Relaxed surfaces of Ir8LiNb (Cm)

Miller indices refer to the conventional cell with roughly a = 9.4 Å, b = 5.5 Å, c = 11.1 Å, beta = 98.1°. A slab's termination, or an adsorbate's site, needn't be the most stable one. Unless it was free, the lattice is the bulk crystal's, which may come from another functional.

A (001) slab (16 Ir, 2 Li and 2 Nb atoms), relaxed in r2SCAN with the first 4 atoms held:
20
Lattice="5.4601 0 0 -2.73 4.7514 0 0 0 23.6807" pbc="T T F"
Ir 0 1.606 11.872
Nb 2.73 1.62 11.882
Ir -1.365 4.01 11.921
Ir 1.365 4.01 11.921
Ir 0 0.011 7.417
Ir 2.73 0.001 7.518
Ir -1.353 2.387 7.513
Ir 1.353 2.387 7.513
Nb 0 3.169 9.65
Ir 1.372 0.805 9.693
Ir 4.088 0.805 9.693
Ir 2.73 3.192 9.671
Ir 0 3.225 14.079
Ir 2.73 3.183 14.082
Ir 1.37 0.807 14.153
Ir 4.09 0.807 14.153
Ir 2.73 1.821 16.225
Ir 0 1.852 16.209
Li -1.369 4.144 16.444
Li 1.369 4.144 16.444

A (001) slab (16 Ir, 2 Li and 2 Nb atoms), relaxed in r2SCAN with the first 4 atoms held:
20
Lattice="5.4601 0 0 -2.73 4.7514 0 0 0 23.6004" pbc="T T F"
Ir 0 4.698 11.792
Ir 2.73 4.67 11.816
Ir 1.379 2.319 11.895
Ir 4.081 2.319 11.895
Nb 0 4.713 7.435
Ir 2.73 4.685 7.434
Ir 1.399 2.358 7.46
Ir 4.061 2.358 7.46
Ir 1.353 0.802 9.647
Ir 4.107 0.802 9.647
Ir 0 3.152 9.581
Nb 2.73 3.164 9.565
Li 1.364 0.765 14.008
Li 4.096 0.765 14.008
Ir 2.73 3.225 14.016
Ir 0 3.264 13.995
Ir 1.362 2.251 16.011
Ir 4.098 2.251 16.011
Ir 2.73 4.659 16.15
Ir 0 4.656 16.152

A (110) slab (48 Ir, 6 Li and 6 Nb atoms), relaxed in r2SCAN with the first 20 atoms held:
60
Lattice="5.4798 0 0 -1.331 11.0218 0 0 0 27.8413" pbc="T T F"
Ir 1.393 4.37 12.113
Ir 4.157 4.417 12.13
Li 4.136 8.766 12.436
Ir 1.456 8.76 12.455
Ir 0.029 2.116 12.75
Nb 2.775 2.138 12.754
Ir 2.742 6.508 13.039
Ir -0.007 6.611 13.057
Ir 0.033 10.85 13.357
Ir 2.757 10.915 13.354
Nb 0.045 4.215 14.482
Ir 2.797 4.253 14.491
Ir 0.101 8.611 14.82
Li 2.789 8.603 14.774
Ir 1.403 1.985 15.109
Ir 4.15 1.951 15.11
Ir 1.358 6.369 15.388
Ir 4.127 6.448 15.394
Ir 1.432 10.647 15.728
Ir 4.152 10.686 15.721
Li 1.582 9.141 7.315
Ir 1.392 4.789 7.483
Ir 4.127 4.766 7.5
Ir 2.751 2.489 8.014
Ir 4.372 9.124 8.044
Nb 0.021 2.477 8.06
Ir -0.008 6.926 8.352
Ir 2.698 6.898 8.386
Ir 1.397 0.175 8.659
Ir 4.06 0.204 8.715
Nb 2.758 4.517 9.701
Ir 0.048 4.551 9.783
Ir 2.806 8.932 10.119
Li 0.081 8.929 10.202
Ir 1.371 2.276 10.362
Ir 4.131 2.314 10.373
Ir 4.083 6.681 10.68
Ir 1.369 6.768 10.679
Ir 2.728 0.001 11.022
Ir 4.143 10.985 11.008
Ir 4.14 4.022 16.865
Ir 1.435 4.079 16.876
Ir 4.24 8.427 17.163
Li 1.375 8.434 17.258
Nb 0.03 1.81 17.533
Ir 2.766 1.817 17.466
Ir 0.028 6.174 17.741
Ir 2.758 6.318 17.719
Ir 2.801 10.496 17.993
Ir 0.036 10.55 18.064
Ir 0.05 3.904 19.265
Nb 2.798 3.901 19.326
Ir 2.954 8.274 19.564
Ir 1.369 1.637 19.774
Ir 4.172 1.607 19.783
Ir 1.419 6.093 19.929
Ir 4.156 6.051 19.963
Ir 1.436 10.39 20.228
Ir 4.21 10.39 20.275
Li 0.063 8.165 20.956

A (100) slab (48 Ir, 6 Li and 6 Nb atoms), relaxed in r2SCAN with the first 24 atoms held:
60
Lattice="5.4601 0 0 0 11.1018 0 0 0 28.8111" pbc="T T F"
Ir 1.365 6.558 12.01
Ir 4.095 6.558 12.01
Ir 0 0.046 12.122
Ir 2.73 11.041 12.096
Li 1.379 2.238 12.596
Li 4.081 2.238 12.596
Ir 1.366 9.005 13.243
Ir 4.094 9.005 13.243
Ir 1.379 4.538 13.832
Ir 4.081 4.538 13.832
Ir 0 6.931 14.328
Nb 2.73 6.923 14.343
Ir 1.364 0.334 14.457
Ir 4.096 0.334 14.457
Ir 0 2.58 15.01
Ir 2.73 2.565 15.017
Nb 0 9.312 15.606
Ir 2.73 9.299 15.594
Ir 2.73 4.942 16.149
Ir 0 4.97 16.174
Ir 1.365 7.215 16.715
Ir 4.095 7.215 16.715
Ir 0 0.596 16.801
Ir 2.73 0.703 16.828
Ir 0 10.37 7.583
Ir 2.73 10.407 7.579
Li 1.354 1.683 7.855
Li 4.106 1.683 7.855
Ir 1.4 8.401 8.632
Ir 4.06 8.401 8.632
Ir 1.372 3.965 9.259
Ir 4.088 3.965 9.259
Nb 0 6.269 9.55
Ir 2.73 6.254 9.552
Ir 1.362 10.837 9.774
Ir 4.098 10.837 9.774
Ir 0 1.946 10.309
Ir 2.73 1.933 10.282
Ir 0 8.59 10.909
Nb 2.73 8.647 10.881
Ir 0 4.282 11.489
Ir 2.73 4.322 11.503
Li 1.357 2.895 17.288
Li 4.103 2.895 17.288
Ir 1.367 9.666 17.957
Ir 4.093 9.666 17.957
Ir 1.358 5.153 18.49
Ir 4.102 5.153 18.49
Ir 2.73 7.59 19.042
Ir 1.372 0.998 19.145
Ir 4.088 0.998 19.145
Nb 0 7.535 19.092
Ir 0 3.152 19.622
Ir 2.73 3.16 19.678
Ir 0 9.923 20.29
Nb 2.73 9.947 20.272
Ir 0 5.561 20.773
Ir 2.73 5.598 20.755
Ir 1.354 7.839 21.306
Ir 4.106 7.839 21.306

A (20-1) slab (48 Ir, 6 Li and 6 Nb atoms), relaxed in r2SCAN with the first 20 atoms held:
60
Lattice="5.4601 0 0 2.73 11.456 0 0 0 27.6288" pbc="T T F"
Ir 1.379 3.436 11.95
Ir 4.081 3.436 11.95
Ir 2.73 1.151 12.22
Ir 5.46 1.167 12.219
Ir 2.73 10.078 13.038
Ir 5.46 10.165 13.106
Ir 4.094 7.75 13.248
Ir 6.826 7.75 13.248
Nb 2.73 5.4 13.396
Ir 5.46 5.413 13.385
Ir 2.73 2.852 14.229
Ir 5.46 2.868 14.262
Li 1.351 0.513 14.439
Li 4.109 0.513 14.439
Ir 4.096 9.468 15.353
Ir 6.824 9.468 15.353
Ir 2.73 7.053 15.512
Nb 5.46 7.06 15.528
Ir 1.365 4.692 15.678
Ir 4.095 4.692 15.678
Ir 1.38 4.7 7.562
Ir 4.08 4.7 7.562
Ir 5.46 2.427 7.845
Ir 2.73 2.421 7.856
Ir 5.46 11.443 8.614
Ir 2.73 11.454 8.593
Nb 5.46 6.728 8.728
Ir 2.73 6.77 8.706
Ir 4.059 9.153 8.746
Ir 6.861 9.153 8.746
Ir 5.46 4.157 9.728
Ir 2.73 4.161 9.77
Li 1.372 1.833 9.966
Li 4.088 1.833 9.966
Ir 4.099 10.829 10.814
Ir 6.822 10.829 10.814
Ir 5.46 8.334 10.892
Nb 2.73 8.408 10.895
Ir 4.087 6.029 11.091
Ir 6.833 6.029 11.091
Ir 1.359 2.084 16.497
Ir 4.101 2.084 16.497
Ir 2.73 11.258 16.826
Ir 5.46 11.27 16.813
Ir 5.46 8.762 17.61
Ir 4.102 6.405 17.767
Ir 6.818 6.405 17.767
Ir 2.73 8.854 17.76
Ir 2.73 4.12 17.92
Nb 5.46 4.062 17.999
Ir 2.73 1.597 18.787
Ir 5.46 1.575 18.777
Li 4.112 10.729 19.119
Li 6.808 10.729 19.119
Ir 4.068 7.996 19.827
Ir 6.852 7.996 19.827
Nb 2.73 5.678 20.022
Ir 5.46 5.72 20.062
Ir 1.348 3.379 20.157
Ir 4.112 3.379 20.157
